Relaxed structures from a DFT study of these cases:
- Al vacancy in Pt2Al3 (P-3m1)
- Pt vacancy in Pt2Al3 (P-3m1)
- interstitial Al in Pt2Al3 (P-3m1)
- interstitial Pt in Pt2Al3 (P-3m1)
- Pt on Al's site in Pt2Al3 (P-3m1)
- Al on Pt's site in Pt2Al3 (P-3m1)

They can include metastable forms and reference structures, such as a clean host or a free molecule. Learned potentials proposed many of the starting structures, and made any amorphous part.

A periodic cell (Al109Pt72), relaxed in r2SCAN:
181
Lattice="12.6334 7.2939 -5.194 0 -14.5878 -5.194 -12.6334 7.2939 -5.194" pbc="T T T"
Pt -2.027 -1.17 -14.663
Pt 2.027 -1.17 -14.663
Pt 0 2.34 -14.663
Al -4.231 -2.443 -13.76
Al 4.231 -2.443 -13.76
Al 0 4.885 -13.76
Al 0 0 -12.985
Al -2.238 -1.292 -12.186
Al 2.238 -1.292 -12.186
Al 0 2.584 -12.186
Pt -2.103 -6.074 -11.251
Pt 2.103 -6.074 -11.251
Pt 0 -2.34 -11.307
Pt -6.312 1.216 -11.251
Pt -2.027 1.17 -11.307
Pt 2.027 1.17 -11.307
Pt 6.312 1.216 -11.251
Pt -4.209 4.858 -11.251
Pt 4.209 4.858 -11.251
Pt -4.235 -2.445 -11.242
Pt 4.235 -2.445 -11.242
Pt 0 4.89 -11.242
Al -6.317 -3.647 -10.388
Al -2.097 -3.645 -10.376
Al 2.097 -3.645 -10.376
Al 6.317 -3.647 -10.388
Al -4.205 0.006 -10.376
Al 4.205 0.006 -10.376
Al -2.108 3.639 -10.376
Al 2.108 3.639 -10.376
Al 0 7.294 -10.388
Al 0 0 -10.111
Pt -2.104 -8.507 -9.522
Pt 2.104 -8.507 -9.522
Pt -4.208 -4.862 -9.524
Pt 0 -4.85 -9.535
Pt 4.208 -4.862 -9.524
Pt -8.399 -4.849 -9.534
Pt 8.399 -4.849 -9.534
Pt -6.315 -1.214 -9.524
Pt -2.112 -1.219 -9.513
Pt 2.112 -1.219 -9.513
Pt 6.315 -1.214 -9.524
Pt -8.419 2.432 -9.522
Pt -4.2 2.425 -9.535
Pt 0 2.439 -9.513
Pt 4.2 2.425 -9.535
Pt 8.419 2.432 -9.522
Pt -6.315 6.075 -9.522
Pt -2.106 6.076 -9.524
Pt 2.106 6.076 -9.524
Pt 6.315 6.075 -9.522
Pt 0 9.698 -9.534
Al -4.211 -9.723 -8.558
Al 0 -9.721 -8.555
Al 4.211 -9.723 -8.558
Al -6.307 -6.082 -8.556
Al -2.112 -6.079 -8.556
Al 2.112 -6.079 -8.556
Al 6.307 -6.082 -8.556
Al -10.395 -6.002 -8.59
Al 10.395 -6.002 -8.59
Al -8.42 -2.421 -8.556
Al 8.42 -2.421 -8.556
Al -10.526 1.215 -8.558
Al -6.32 1.211 -8.556
Al 6.32 1.211 -8.556
Al 10.526 1.215 -8.558
Al -8.418 4.86 -8.555
Al -4.208 4.868 -8.556
Al 4.208 4.868 -8.556
Al 8.418 4.86 -8.555
Al -6.315 8.508 -8.558
Al -2.113 8.503 -8.556
Al 2.113 8.503 -8.556
Al 6.315 8.508 -8.558
Al 0 12.003 -8.59
Al 0 -2.462 -8.549
Al -4.222 -2.438 -8.545
Al 4.222 -2.438 -8.545
Al -2.132 1.231 -8.549
Al 2.132 1.231 -8.549
Al 0 4.876 -8.545
Al -6.307 -8.506 -7.026
Al -2.112 -8.509 -7.026
Al 2.112 -8.509 -7.026
Al 6.307 -8.506 -7.026
Al -8.403 -4.851 -7.016
Al -4.211 -4.865 -7.024
Al 0 -4.867 -7.027
Al 4.211 -4.865 -7.024
Al 8.403 -4.851 -7.016
Al -10.52 -1.209 -7.026
Al -6.318 -1.214 -7.024
Al -2.106 -1.216 -7.017
Al 2.106 -1.216 -7.017
Al 6.318 -1.214 -7.024
Al 10.52 -1.209 -7.026
Al -8.425 2.426 -7.026
Al -4.215 2.434 -7.027
Al 0 2.431 -7.017
Al 4.215 2.434 -7.027
Al 8.425 2.426 -7.026
Al -6.313 6.083 -7.026
Al -2.108 6.079 -7.024
Al 2.108 6.079 -7.024
Al 6.313 6.083 -7.026
Al -4.213 9.715 -7.026
Al 0 9.703 -7.016
Al 4.213 9.715 -7.026
Pt -4.208 -9.726 -6.058
Pt 4.208 -9.726 -6.058
Pt -2.104 -6.081 -6.06
Pt 2.104 -6.081 -6.06
Pt -4.211 -2.431 -6.054
Pt 0 -2.433 -6.058
Pt 4.211 -2.431 -6.054
Pt -10.527 1.218 -6.058
Pt -6.318 1.219 -6.06
Pt -2.107 1.217 -6.058
Pt 2.107 1.217 -6.058
Pt 6.318 1.219 -6.06
Pt 10.527 1.218 -6.058
Pt -4.214 4.862 -6.06
Pt 0 4.863 -6.054
Pt 4.214 4.862 -6.06
Pt -6.319 8.508 -6.058
Pt 6.319 8.508 -6.058
Pt 0 -9.738 -6.047
Pt -8.433 4.869 -6.047
Pt 8.433 4.869 -6.047
Al -2.097 -10.943 -5.206
Al 2.097 -10.943 -5.206
Al -4.211 -7.293 -5.194
Al 0 -7.29 -5.185
Al 4.211 -7.293 -5.194
Al -6.314 -3.645 -5.203
Al -2.107 -3.649 -5.194
Al 2.107 -3.649 -5.194
Al 6.314 -3.645 -5.203
Al -8.421 0 -5.194
Al -4.214 0 -5.194
Al 0 0 -5.194
Al 4.214 0 -5.194
Al 8.421 0 -5.194
Al -6.314 3.645 -5.185
Al -2.107 3.649 -5.194
Al 2.107 3.649 -5.194
Al 6.314 3.645 -5.185
Al -10.525 3.655 -5.206
Al 10.525 3.655 -5.206
Al -8.428 7.287 -5.206
Al -4.211 7.293 -5.194
Al 0 7.29 -5.203
Al 4.211 7.293 -5.194
Al 8.428 7.287 -5.206
Pt -2.103 -8.514 -4.331
Pt 2.103 -8.514 -4.331
Pt 0 -4.863 -4.334
Pt -2.107 -1.217 -4.33
Pt 2.107 -1.217 -4.33
Pt -8.425 2.436 -4.331
Pt -4.211 2.431 -4.334
Pt 0 2.433 -4.33
Pt 4.211 2.431 -4.334
Pt 8.425 2.436 -4.331
Pt -6.322 6.078 -4.331
Pt 6.322 6.078 -4.331
Al 0 -2.431 -3.371
Al -2.106 1.216 -3.371
Al 2.106 1.216 -3.371
Al 0 -4.876 -1.843
Al -2.132 -1.231 -1.839
Al 2.132 -1.231 -1.839
Al -4.222 2.438 -1.843
Al 4.222 2.438 -1.843
Al 0 2.462 -1.839
Pt 0 -2.439 -0.875
Pt -2.112 1.219 -0.875
Pt 2.112 1.219 -0.875
Al 0 0 -0.277

A periodic cell (Al108Pt73), relaxed in r2SCAN:
181
Lattice="12.6334 7.2939 -5.194 0 -14.5878 -5.194 -12.6334 7.2939 -5.194" pbc="T T T"
Pt -2.098 -1.212 -14.705
Pt 2.098 -1.212 -14.705
Pt 0 2.423 -14.705
Al 0 -2.536 -13.774
Al -4.223 -2.438 -13.753
Al 4.223 -2.438 -13.753
Al -2.196 1.268 -13.774
Al 2.196 1.268 -13.774
Al 0 4.877 -13.753
Pt 0 0 -12.985
Al -2.196 -1.268 -12.196
Al 2.196 -1.268 -12.196
Al 0 2.536 -12.196
Pt 0 -2.423 -11.265
Pt -2.098 1.212 -11.265
Pt 2.098 1.212 -11.265
Pt -2.101 -6.08 -11.248
Pt 2.101 -6.08 -11.248
Pt -4.228 -2.441 -11.246
Pt 4.228 -2.441 -11.246
Pt -6.316 1.22 -11.248
Pt 6.316 1.22 -11.248
Pt -4.215 4.86 -11.248
Pt 0 4.883 -11.246
Pt 4.215 4.86 -11.248
Al -2.106 -3.651 -10.387
Al 2.106 -3.651 -10.387
Al -6.317 -3.647 -10.388
Al 6.317 -3.647 -10.388
Al -4.215 0.002 -10.387
Al 4.215 0.002 -10.387
Al -2.109 3.649 -10.387
Al 2.109 3.649 -10.387
Al 0 7.294 -10.388
Al 0 0 -10.245
Pt -2.103 -8.506 -9.523
Pt 2.103 -8.506 -9.523
Pt -8.405 -4.853 -9.53
Pt -4.211 -4.862 -9.523
Pt 0 -4.863 -9.52
Pt 4.211 -4.862 -9.523
Pt 8.405 -4.853 -9.53
Pt -6.317 -1.216 -9.523
Pt -2.107 -1.216 -9.523
Pt 2.107 -1.216 -9.523
Pt 6.317 -1.216 -9.523
Pt -8.419 2.432 -9.523
Pt -4.212 2.432 -9.52
Pt 0 2.433 -9.523
Pt 4.212 2.432 -9.52
Pt 8.419 2.432 -9.523
Pt -6.315 6.075 -9.523
Pt -2.105 6.078 -9.523
Pt 2.105 6.078 -9.523
Pt 6.315 6.075 -9.523
Pt 0 9.705 -9.53
Al -4.208 -9.725 -8.557
Al 0 -9.725 -8.559
Al 4.208 -9.725 -8.557
Al -6.309 -6.082 -8.554
Al -2.111 -6.077 -8.554
Al 2.111 -6.077 -8.554
Al 6.309 -6.082 -8.554
Al -8.422 -2.423 -8.554
Al 8.422 -2.423 -8.554
Al -10.526 1.218 -8.557
Al -6.318 1.21 -8.554
Al 6.318 1.21 -8.554
Al 10.526 1.218 -8.557
Al -8.422 4.863 -8.559
Al -4.207 4.867 -8.554
Al 4.207 4.867 -8.554
Al 8.422 4.863 -8.559
Al -6.318 8.506 -8.557
Al -2.113 8.505 -8.554
Al 2.113 8.505 -8.554
Al 6.318 8.506 -8.557
Al -4.219 -2.436 -8.55
Al 0 -2.446 -8.549
Al 4.219 -2.436 -8.55
Al -2.118 1.223 -8.549
Al 2.118 1.223 -8.549
Al 0 4.872 -8.55
Al -6.309 -8.506 -7.028
Al -2.111 -8.511 -7.028
Al 2.111 -8.511 -7.028
Al 6.309 -8.506 -7.028
Al -8.41 -4.856 -7.023
Al -4.208 -4.863 -7.025
Al 0 -4.863 -7.023
Al 4.208 -4.863 -7.025
Al 8.41 -4.856 -7.023
Al -10.521 -1.211 -7.028
Al -6.315 -1.212 -7.025
Al -2.104 -1.215 -7.022
Al 2.104 -1.215 -7.022
Al 6.315 -1.212 -7.025
Al 10.521 -1.211 -7.028
Al -8.426 2.427 -7.028
Al -4.211 2.431 -7.023
Al 0 2.429 -7.022
Al 4.211 2.431 -7.023
Al 8.426 2.427 -7.028
Al -6.315 6.083 -7.028
Al -2.108 6.075 -7.025
Al 2.108 6.075 -7.025
Al 6.315 6.083 -7.028
Al -4.212 9.717 -7.028
Al 0 9.711 -7.023
Al 4.212 9.717 -7.028
Pt -4.211 -9.725 -6.059
Pt 0 -9.724 -6.062
Pt 4.211 -9.725 -6.059
Pt -2.103 -6.081 -6.059
Pt 2.103 -6.081 -6.059
Pt -4.208 -2.429 -6.057
Pt 0 -2.431 -6.057
Pt 4.208 -2.429 -6.057
Pt -10.528 1.216 -6.059
Pt -6.318 1.219 -6.059
Pt -2.105 1.216 -6.057
Pt 2.105 1.216 -6.057
Pt 6.318 1.219 -6.059
Pt 10.528 1.216 -6.059
Pt -8.422 4.862 -6.062
Pt -4.215 4.862 -6.059
Pt 0 4.859 -6.057
Pt 4.215 4.862 -6.059
Pt 8.422 4.862 -6.062
Pt -6.317 8.51 -6.059
Pt 6.317 8.51 -6.059
Al -2.106 -10.936 -5.195
Al 2.106 -10.936 -5.195
Al -4.211 -7.293 -5.194
Al 0 -7.289 -5.182
Al 4.211 -7.293 -5.194
Al -6.312 -3.644 -5.206
Al -2.107 -3.65 -5.194
Al 2.107 -3.65 -5.194
Al 6.312 -3.644 -5.206
Al -8.422 0 -5.194
Al -4.214 0 -5.194
Al 0 0 -5.194
Al 4.214 0 -5.194
Al 8.422 0 -5.194
Al -10.524 3.645 -5.195
Al -6.312 3.644 -5.182
Al -2.107 3.65 -5.194
Al 2.107 3.65 -5.194
Al 6.312 3.644 -5.182
Al 10.524 3.645 -5.195
Al -8.418 7.292 -5.195
Al -4.211 7.293 -5.194
Al 0 7.289 -5.206
Al 4.211 7.293 -5.194
Al 8.418 7.292 -5.195
Pt -2.101 -8.508 -4.334
Pt 2.101 -8.508 -4.334
Pt 0 -4.859 -4.331
Pt -2.105 -1.216 -4.331
Pt 2.105 -1.216 -4.331
Pt -8.419 2.434 -4.334
Pt -4.208 2.429 -4.331
Pt 0 2.431 -4.331
Pt 4.208 2.429 -4.331
Pt 8.419 2.434 -4.334
Pt -6.317 6.074 -4.334
Pt 6.317 6.074 -4.334
Al 0 -2.429 -3.366
Al -2.104 1.215 -3.366
Al 2.104 1.215 -3.366
Al 0 -4.872 -1.838
Al -2.118 -1.223 -1.839
Al 2.118 -1.223 -1.839
Al -4.219 2.436 -1.838
Al 0 2.446 -1.839
Al 4.219 2.436 -1.838
Pt 0 -2.433 -0.865
Pt -2.107 1.216 -0.865
Pt 2.107 1.216 -0.865
Al 0 0 -0.143

A periodic cell (Al107Pt72), relaxed in r2SCAN:
179
Lattice="12.6334 7.2939 -5.194 0 -14.5878 -5.194 -12.6334 7.2939 -5.194" pbc="T T T"
Al -4.177 -2.411 -13.759
Al 0 -2.373 -13.777
Al 4.177 -2.411 -13.759
Al -2.055 1.186 -13.777
Al 2.055 1.186 -13.777
Al 0 4.823 -13.759
Al -2.097 -1.211 -12.227
Al 2.097 -1.211 -12.227
Al 0 2.421 -12.227
Pt -10.53 -6.08 -11.25
Pt 10.53 -6.08 -11.25
Pt -4.209 -2.43 -11.254
Pt 0 -2.428 -11.255
Pt 4.209 -2.43 -11.254
Pt -2.103 1.214 -11.255
Pt 2.103 1.214 -11.255
Pt 0 4.86 -11.254
Pt 0 12.159 -11.25
Pt -2.108 -6.078 -11.249
Pt 2.108 -6.078 -11.249
Pt -6.318 1.214 -11.249
Pt 6.318 1.214 -11.249
Pt -4.21 4.865 -11.249
Pt 4.21 4.865 -11.249
Al -6.318 -3.648 -10.395
Al -2.106 -3.647 -10.39
Al 2.106 -3.647 -10.39
Al 6.318 -3.648 -10.395
Al -4.211 -0.001 -10.39
Al 0 0 -10.375
Al 4.211 -0.001 -10.39
Al -2.105 3.648 -10.39
Al 2.105 3.648 -10.39
Al 0 7.295 -10.395
Pt -8.409 -4.855 -9.512
Pt -4.214 -4.863 -9.524
Pt 0 -4.863 -9.523
Pt 4.214 -4.863 -9.524
Pt 8.409 -4.855 -9.512
Pt -6.319 -1.218 -9.524
Pt -2.106 -1.216 -9.524
Pt 2.106 -1.216 -9.524
Pt 6.319 -1.218 -9.524
Pt -4.212 2.432 -9.523
Pt 0 2.432 -9.524
Pt 4.212 2.432 -9.523
Pt -2.104 6.081 -9.524
Pt 2.104 6.081 -9.524
Pt 0 9.71 -9.512
Al -4.215 -9.728 -8.554
Al 0 -9.744 -8.553
Al 4.215 -9.728 -8.554
Al -6.322 -6.08 -8.552
Al -2.107 -6.081 -8.555
Al 2.107 -6.081 -8.555
Al 6.322 -6.08 -8.552
Al -8.427 -2.435 -8.552
Al -4.212 -2.432 -8.556
Al 0 -2.432 -8.556
Al 4.212 -2.432 -8.556
Al 8.427 -2.435 -8.552
Al -10.532 1.213 -8.554
Al -6.32 1.216 -8.555
Al -2.107 1.216 -8.556
Al 2.107 1.216 -8.556
Al 6.32 1.216 -8.555
Al 10.532 1.213 -8.554
Al -8.438 4.872 -8.553
Al -4.213 4.865 -8.555
Al 0 4.864 -8.556
Al 4.213 4.865 -8.555
Al 8.438 4.872 -8.553
Al -6.317 8.515 -8.554
Al -2.105 8.515 -8.552
Al 2.105 8.515 -8.552
Al 6.317 8.515 -8.554
Al -6.317 -8.515 -7.028
Al -2.105 -8.515 -7.03
Al 2.105 -8.515 -7.03
Al 6.317 -8.515 -7.028
Al -8.438 -4.872 -7.029
Al -4.213 -4.865 -7.027
Al 0 -4.864 -7.026
Al 4.213 -4.865 -7.027
Al 8.438 -4.872 -7.029
Al -10.532 -1.213 -7.028
Al -6.32 -1.216 -7.027
Al -2.107 -1.216 -7.026
Al 2.107 -1.216 -7.026
Al 6.32 -1.216 -7.027
Al 10.532 -1.213 -7.028
Al -8.427 2.435 -7.03
Al -4.212 2.432 -7.026
Al 0 2.432 -7.026
Al 4.212 2.432 -7.026
Al 8.427 2.435 -7.03
Al -6.322 6.08 -7.03
Al -2.107 6.081 -7.027
Al 2.107 6.081 -7.027
Al 6.322 6.08 -7.03
Al -4.215 9.728 -7.028
Al 0 9.744 -7.029
Al 4.215 9.728 -7.028
Pt -4.206 -9.734 -6.059
Pt 0 -9.71 -6.07
Pt 4.206 -9.734 -6.059
Pt -2.104 -6.081 -6.058
Pt 2.104 -6.081 -6.058
Pt -4.212 -2.432 -6.059
Pt 0 -2.432 -6.058
Pt 4.212 -2.432 -6.059
Pt -10.533 1.224 -6.059
Pt -6.319 1.218 -6.058
Pt -2.106 1.216 -6.058
Pt 2.106 1.216 -6.058
Pt 6.319 1.218 -6.058
Pt 10.533 1.224 -6.059
Pt -8.409 4.855 -6.07
Pt -4.214 4.863 -6.058
Pt 0 4.863 -6.059
Pt 4.214 4.863 -6.058
Pt 8.409 4.855 -6.07
Pt -6.327 8.51 -6.059
Pt 6.327 8.51 -6.059
Al -2.097 -10.956 -5.194
Al 2.097 -10.956 -5.194
Al -4.207 -7.301 -5.194
Al 0 -7.295 -5.187
Al 4.207 -7.301 -5.194
Al -6.317 -3.647 -5.194
Al -2.105 -3.648 -5.192
Al 2.105 -3.648 -5.192
Al 6.317 -3.647 -5.194
Al -8.427 0.008 -5.194
Al -4.211 0.001 -5.192
Al 0 0 -5.207
Al 4.211 0.001 -5.192
Al 8.427 0.008 -5.194
Al -6.318 3.648 -5.187
Al -2.106 3.647 -5.192
Al 2.106 3.647 -5.192
Al 6.318 3.648 -5.187
Al -10.537 3.662 -5.194
Al 10.537 3.662 -5.194
Al -8.44 7.294 -5.194
Al -4.22 7.294 -5.194
Al 0 7.294 -5.194
Al 4.22 7.294 -5.194
Al 8.44 7.294 -5.194
Pt 0 -12.159 -4.332
Pt -2.1 -8.518 -4.329
Pt 2.1 -8.518 -4.329
Pt -4.21 -4.865 -4.333
Pt 0 -4.86 -4.328
Pt 4.21 -4.865 -4.333
Pt -6.318 -1.214 -4.333
Pt -2.103 -1.214 -4.327
Pt 2.103 -1.214 -4.327
Pt 6.318 -1.214 -4.333
Pt -8.427 2.44 -4.329
Pt -4.209 2.43 -4.328
Pt 0 2.428 -4.327
Pt 4.209 2.43 -4.328
Pt 8.427 2.44 -4.329
Pt -10.53 6.08 -4.332
Pt -6.327 6.078 -4.329
Pt -2.108 6.078 -4.333
Pt 2.108 6.078 -4.333
Pt 6.327 6.078 -4.329
Pt 10.53 6.08 -4.332
Al 0 -2.421 -3.355
Al -2.097 1.211 -3.355
Al 2.097 1.211 -3.355
Al 0 -4.823 -1.823
Al -2.055 -1.186 -1.805
Al 2.055 -1.186 -1.805
Al -4.177 2.411 -1.823
Al 0 2.373 -1.805
Al 4.177 2.411 -1.823

A periodic cell (Al107Pt72), relaxed in r2SCAN:
179
Lattice="12.6334 7.2939 -5.194 0 -14.5878 -5.194 -12.6334 7.2939 -5.194" pbc="T T T"
Al 0 0 -15.577
Al -4.206 -2.428 -13.749
Al 0 -2.423 -13.744
Al 4.206 -2.428 -13.749
Al -1.959 1.3 -13.685
Al 1.959 1.3 -13.685
Al 0 4.693 -13.685
Al -2.115 -1.195 -12.227
Al 2.115 -1.195 -12.227
Pt -2.107 -6.075 -11.253
Pt 2.107 -6.075 -11.253
Pt -4.216 -2.433 -11.252
Pt 4.216 -2.433 -11.252
Pt 0 -2.419 -11.248
Pt -2.179 1.173 -11.217
Pt 2.179 1.173 -11.217
Pt -4.2 4.856 -11.248
Pt 0 4.948 -11.217
Pt 4.2 4.856 -11.248
Al 0 0.06 -10.518
Al -2.054 3.617 -10.518
Al 2.054 3.617 -10.518
Al -8.431 -7.289 -10.359
Al 8.431 -7.289 -10.359
Al -6.324 -3.65 -10.383
Al 6.324 -3.65 -10.383
Al -10.528 -3.647 -10.383
Al -2.103 -3.642 -10.389
Al 2.103 -3.642 -10.389
Al 10.528 -3.647 -10.383
Al -8.429 -0.004 -10.383
Al -4.217 -0.003 -10.374
Al 4.217 -0.003 -10.374
Al 8.429 -0.004 -10.383
Al -6.311 3.646 -10.389
Al 6.311 3.646 -10.389
Al -4.208 7.289 -10.389
Al 0 7.3 -10.374
Al 4.208 7.289 -10.389
Al -2.105 10.948 -10.383
Al 2.105 10.948 -10.383
Pt -10.534 -8.503 -9.524
Pt 10.534 -8.503 -9.524
Pt -8.431 -4.861 -9.524
Pt -4.211 -4.862 -9.523
Pt 0 -4.864 -9.525
Pt 4.211 -4.862 -9.523
Pt 8.431 -4.861 -9.524
Pt -6.322 -1.219 -9.522
Pt -2.098 -1.227 -9.514
Pt 2.098 -1.227 -9.514
Pt 6.322 -1.219 -9.522
Pt -4.217 2.444 -9.514
Pt 0 2.431 -9.542
Pt 4.217 2.444 -9.514
Pt -2.119 6.078 -9.514
Pt 2.119 6.078 -9.514
Pt 0 9.731 -9.522
Al -4.211 -9.726 -8.555
Al 0 -9.723 -8.558
Al 4.211 -9.726 -8.555
Al -6.322 -6.075 -8.555
Al -2.104 -6.077 -8.555
Al 2.104 -6.077 -8.555
Al 6.322 -6.075 -8.555
Al -8.429 -2.435 -8.55
Al -4.205 -2.429 -8.556
Al 0 -2.422 -8.555
Al 4.205 -2.429 -8.556
Al 8.429 -2.435 -8.55
Al -10.528 1.21 -8.555
Al -6.311 1.22 -8.556
Al -2.091 1.224 -8.565
Al 2.091 1.224 -8.565
Al 6.311 1.22 -8.556
Al 10.528 1.21 -8.555
Al 0 4.846 -8.565
Al -8.42 4.863 -8.555
Al -4.203 4.858 -8.555
Al 4.203 4.858 -8.555
Al 8.42 4.863 -8.555
Al -6.316 8.507 -8.555
Al -2.107 8.503 -8.556
Al 2.107 8.503 -8.556
Al 6.316 8.507 -8.555
Al 0 2.431 -7.051
Al -6.314 -8.511 -7.027
Al -2.101 -8.505 -7.027
Al 2.101 -8.505 -7.027
Al 6.314 -8.511 -7.027
Al -8.435 -4.881 -7.033
Al -4.212 -4.864 -7.027
Al 0 -4.861 -7.028
Al 4.212 -4.864 -7.027
Al 8.435 -4.881 -7.033
Al -10.55 -1.218 -7.033
Al -6.324 -1.22 -7.026
Al -2.104 -1.213 -7.028
Al 2.104 -1.213 -7.028
Al 6.324 -1.22 -7.026
Al 10.55 -1.218 -7.033
Al -8.424 2.431 -7.027
Al -4.208 2.431 -7.028
Al 4.208 2.431 -7.028
Al 8.424 2.431 -7.027
Al -6.316 6.078 -7.028
Al -2.104 6.076 -7.028
Al 2.104 6.076 -7.028
Al 6.316 6.078 -7.028
Al -4.212 9.727 -7.027
Al 0 9.733 -7.026
Al 4.212 9.727 -7.027
Pt -4.21 -9.726 -6.063
Pt 0 -9.703 -6.068
Pt 4.21 -9.726 -6.063
Pt -6.313 -6.082 -6.058
Pt -2.105 -6.075 -6.057
Pt 2.105 -6.075 -6.057
Pt 6.313 -6.082 -6.058
Pt -4.214 -2.434 -6.059
Pt 0 -2.433 -6.054
Pt 4.214 -2.434 -6.059
Pt -10.529 1.221 -6.058
Pt -6.32 1.215 -6.059
Pt -2.103 1.217 -6.062
Pt 2.103 1.217 -6.062
Pt 6.32 1.215 -6.059
Pt 10.529 1.221 -6.058
Pt -8.419 4.862 -6.057
Pt -4.212 4.863 -6.054
Pt 0 4.86 -6.062
Pt 4.212 4.863 -6.054
Pt 8.419 4.862 -6.057
Pt -10.508 8.498 -6.068
Pt -6.314 8.507 -6.057
Pt 6.314 8.507 -6.057
Pt 10.508 8.498 -6.068
Al 0 -7.303 -5.165
Al -2.106 -3.647 -5.193
Al 2.106 -3.647 -5.193
Al -4.211 0 -5.2
Al 0 0 -5.195
Al 4.211 0 -5.2
Al -6.318 3.647 -5.193
Al -2.105 3.647 -5.195
Al 2.105 3.647 -5.195
Al 6.318 3.647 -5.193
Al -4.211 7.295 -5.193
Al 0 7.294 -5.2
Al 4.211 7.295 -5.193
Pt 0 -12.156 -4.46
Pt -2.103 -8.518 -4.33
Pt 2.103 -8.518 -4.33
Pt -4.212 -4.863 -4.329
Pt 0 -4.865 -4.33
Pt 4.212 -4.863 -4.329
Pt -6.315 -1.215 -4.331
Pt -2.107 -1.217 -4.332
Pt 2.107 -1.217 -4.332
Pt 6.315 -1.215 -4.331
Pt -8.423 2.431 -4.329
Pt -4.213 2.43 -4.332
Pt 0 2.431 -4.338
Pt 4.213 2.43 -4.332
Pt 8.423 2.431 -4.329
Pt -6.319 6.079 -4.33
Pt -2.106 6.08 -4.332
Pt 2.106 6.08 -4.332
Pt 6.319 6.079 -4.33
Al 0 -2.431 -3.361
Al -2.108 1.214 -3.364
Al 2.108 1.214 -3.364
Al 0 -4.859 -1.833
Al -2.112 -1.214 -1.833
Al 2.112 -1.214 -1.833
Al -4.213 2.425 -1.833
Al 0 2.431 -1.845
Al 4.213 2.425 -1.833
Pt 0 -2.431 -0.869
